Crystal record: Cs2CoRhS4 (Imm2)

Cs2CoRhS4 was built from CsCoS2 (Immm; itself a constructed crystal) by replacing 50% of the Co by Rh in an ordered pattern.

We optimised the atoms and lattice with plane-wave r2SCAN, keeping the symmetry. For comparison we relaxed it with the hybrid HSE06, PBEsol and the machine-learned potential PET-OMat-S.

Computing times, on virtual CPUs of a shared AMD EPYC server
Method | k-points | One run
r2SCAN | 9×9×9 | 3.8 min on 2 CPUs
PBEsol | 9×9×9 | 2.5 min on 2 CPUs
r2SCAN (second run) | 9×9×9 | 2.7 min on 2 CPUs
HSE06 | 9×9×9 | 3.2 min on 16 CPUs
PET-OMat-S | n/a | under 1 s on 1 CPU
PBEsol+DMFT (w2dynamics) | 6×6×6 | not given
One run is the wall time to compute the 8-atom cell from scratch, at fixed geometry with those k-points, plus any analysis of its bands, orbitals and charges, which differs between methods. DMFT's k-points and times are for primitive cells, which can have fewer atoms, and one run covers its bands and all the iterations of its loop.

The formation energy's elemental references include the S8 molecule. The density of states is a broadened average over interpolated bands, and can be 20% or more from the value at the Fermi level itself. Bulk Cs2CoRhS4 was computed with parallel spins. At its relaxed geometry under PBEsol, one antiparallel start ends within 15 meV per magnetic atom, so the true order is left open. That test may not hold for r2SCAN, which finds much larger moments.

Property | r2SCAN | HSE06 | PBEsol | PET-OMat-S
Band gap (eV) | 0.14 | 0.64 | 0.00 | n/a
Formation energy (eV/atom) | −0.835 | −0.771 | −0.720 | −0.706
Spin moment per atom (μB) | 0.25 | 0.25 | 0.07 | n/a
Volume per atom (Å³) | 28.98 | 30.75 | 26.77 | 29.25
Bulk modulus (GPa) | n/a | n/a | n/a | 21
Density of states within 0.4 eV of E_F (states/eV per atom) | n/a | n/a | 0.67 | n/a

The r2SCAN gap is so narrow that the bands may be crossed or inverted. Dynamical mean-field theory (PBEsol+DMFT in w2dynamics; U = 7.3 eV and J = 0.88 eV on Co d; U = 4.5 eV and J = 0.67 eV on Rh d; a static U of 3 eV on S p) describes the paramagnet at 600 K. Such results depend on U and J, and some true Mott insulators stay metals. The paramagnet is a metal whose quasiparticles are damped, so its mass enhancement is rough. It has a mass enhancement of 1.7 and unscreened d moments of up to 0.9 μB.

At 0 K, r2SCAN finds no imaginary vibration at the zone centre, though PBEsol finds almost no stiffness against one strain.

Orthorhombic, Imm2 (No. 44), with a = 7.096 Å, b = 11.905 Å, c = 5.488 Å
S 4c (0.247, 0, 0.008), 4d (0, 0.1475, 0.493)
Rh 2a (0, 0, 0.752)
Co 2a (0, 0, 0.250)
Cs 4d (0, 0.3275, 0.998)